Relaxed point defects in HfSc2N3 (Immm)

Each is one defect in a periodic cell, named by the atoms that it adds and removes. Nearby atoms may have rearranged, and its site needn't be the most stable one. Unless it was free, the lattice is the bulk crystal's, which may come from another functional.

One interstitial H atom (HHf8N24Sc16), relaxed in r2SCAN with the lattice free:
49
Lattice="12.777 0 0 -19.1655 0.001 -4.5011 -19.1655 9.5775 -0.0021" pbc="T T T"
Hf -19.159 0.009 -4.5
Hf -15.972 0.009 -4.5
N -11.177 1.549 -4.496
N -17.566 1.577 -4.496
Sc -19.159 3.187 -4.5
Sc -15.973 3.187 -4.5
N -17.566 4.793 -4.493
N -30.343 8.018 -4.501
N -23.954 4.674 -4.431
N -23.954 8.106 -4.439
Sc -7.984 1.606 -2.254
Sc -1.594 1.606 -2.254
N -15.971 3.235 -2.257
N -6.383 3.235 -2.257
Hf -14.368 4.788 -2.269
Hf -11.177 4.771 -2.26
Hf -7.987 4.788 -2.269
N -12.763 6.347 -2.27
N -9.592 6.347 -2.27
N -19.287 6.356 -2.342
N -15.844 6.356 -2.342
Sc -23.954 7.981 -2.256
Sc -20.769 7.967 -2.269
Sc -14.362 7.967 -2.269
N -28.747 9.573 -2.257
N -19.162 9.573 -2.257
N -6.386 0.009 -2.249
N -3.192 0.009 -2.249
Sc -11.177 1.596 -2.248
Sc -4.789 1.62 -2.248
N -12.774 3.214 -2.247
N -9.581 3.214 -2.247
Hf -17.566 4.823 -2.229
Sc -17.566 7.95 -2.242
H -17.566 6.385 -1.147
N -1.597 1.561 -0.003
N 4.796 1.561 -0.003
Sc -3.197 3.171 0
Sc 6.396 3.171 0
N -7.973 4.789 -0.018
N -1.605 4.789 -0.018
Sc -12.784 6.391 -0.01
Sc -9.571 6.391 -0.01
Sc -6.358 6.392 -0.034
Sc -3.22 6.392 -0.034
N -14.381 8.018 -0.018
N -7.973 8.018 -0.018
Hf -12.774 9.574 -0.002
Hf -9.581 9.574 -0.002
